Relaxed point defects in CoGeTeO6 (P42nm)

Each is one defect in a periodic cell, named by the atoms that it adds and removes. Nearby atoms may have rearranged, and its site needn't be the most stable one. Unless it was free, the lattice is the bulk crystal's, which may come from another functional.

One O vacancy (Co12Ge12O71Te12), relaxed in r2SCAN+U:
107
Lattice="4.5595 0 8.9934 4.5595 -9.1191 0 13.6786 -9.1191 -8.9934" pbc="T T T"
Te 15.964 -15.939 -7.464
O 17.424 -17.287 -7.323
O 14.616 -9.915 -7.322
O 16.863 -15.005 -6.056
O 14.978 -12.293 -6.075
O 12.244 -10.558 -6.069
O 10.498 -7.795 -6.076
Ge 13.661 -13.681 -6
Ge 13.486 -9.299 -5.983
O 14.534 -9.942 -4.551
Co 15.949 -15.946 -4.487
O 14.52 -14.522 -4.507
O 12.817 -12.835 -4.502
O 17.405 -12.84 -4.515
Co 11.355 -11.437 -4.462
Co 15.964 -11.416 -4.494
O 9.972 -9.965 -4.506
O 12.852 -8.26 -4.548
Te 13.667 -13.685 -2.968
Te 18.251 -13.693 -2.985
Te 9.124 -9.11 -2.974
Te 13.7 -9.103 -2.981
O 19.625 -16.843 -2.945
O 16.872 -15.051 -2.899
O 10.494 -12.287 -2.864
O 15.04 -12.305 -2.906
O 12.331 -10.479 -2.907
O 16.859 -10.494 -2.914
O 10.517 -7.753 -2.898
O 7.742 -5.934 -2.868
O 19.172 -14.617 -1.564
O 12.747 -12.753 -1.562
O 17.31 -12.756 -1.584
O 10.063 -10.039 -1.574
O 14.633 -10.031 -1.583
O 8.207 -8.181 -1.577
O 12.782 -8.172 -1.58
O 5.488 -5.469 -1.56
O 10.044 -5.498 -1.567
O 3.62 -3.612 -1.553
Ge 20.528 -15.959 -1.505
Ge 11.416 -11.383 -1.496
Ge 15.965 -11.408 -1.53
Ge 6.816 -6.855 -1.476
Ge 11.404 -6.834 -1.506
O 15.073 -12.282 -0.06
O 5.951 -7.727 -0.108
O 16.82 -15.111 -0.017
Co 18.238 -13.675 0.012
O 19.631 -12.204 0.001
O 16.789 -10.577 0.006
O 7.659 -10.521 -0.009
O 12.268 -10.545 -0.016
Co 9.141 -9.124 0.014
Co 13.688 -9.116 0.012
Co 18.227 -9.12 0.01
O 10.579 -7.696 -0.021
O 15.14 -7.704 -0.001
O 3.137 -5.995 -0.004
Co 9.054 -4.635 0.028
Co 4.555 -4.529 0.025
O 6.002 -3.111 -0.014
O 7.627 -6.052 0.066
Te 15.884 -11.472 1.479
Te 11.418 -11.406 1.522
Te 11.406 -6.839 1.52
Te 2.276 -2.257 1.527
O 19.143 -14.582 1.606
O 12.789 -12.754 1.603
O 17.298 -12.784 1.595
O 10.062 -10.044 1.598
O 14.585 -10.047 1.596
O 8.303 -8.244 1.602
O 12.794 -8.202 1.601
Te 6.741 -6.942 1.589
O 10.055 -5.464 1.602
O 5.426 -5.383 1.606
O 3.614 -3.625 1.605
O 15.003 -12.353 2.933
O 12.342 -10.465 2.933
O 10.511 -7.772 2.94
O 12.34 -5.912 2.932
O 5.918 -3.184 2.944
O 3.216 -1.36 2.935
Ge 9.145 -9.116 2.964
Ge 13.672 -9.124 2.991
O 7.814 -5.865 2.95
Ge 9.107 -4.581 3.01
Ge 4.57 -4.534 2.97
Co 11.405 -11.386 4.52
O 9.96 -9.955 4.474
O 8.236 -8.274 4.458
O 12.848 -8.259 4.484
Co 6.931 -6.751 4.497
Co 11.405 -6.831 4.524
O 5.407 -5.443 4.467
O 9.99 -5.386 4.517
O 8.287 -3.687 4.517
Te 9.108 -9.11 5.999
Te 9.13 -4.54 6.038
O 12.302 -10.475 6.109
O 10.474 -7.746 6.085
O 7.76 -5.918 6.125
O 5.935 -3.201 6.099
O 8.157 -8.211 7.413
O 5.453 -0.946 7.404
Ge 6.827 -2.264 7.488
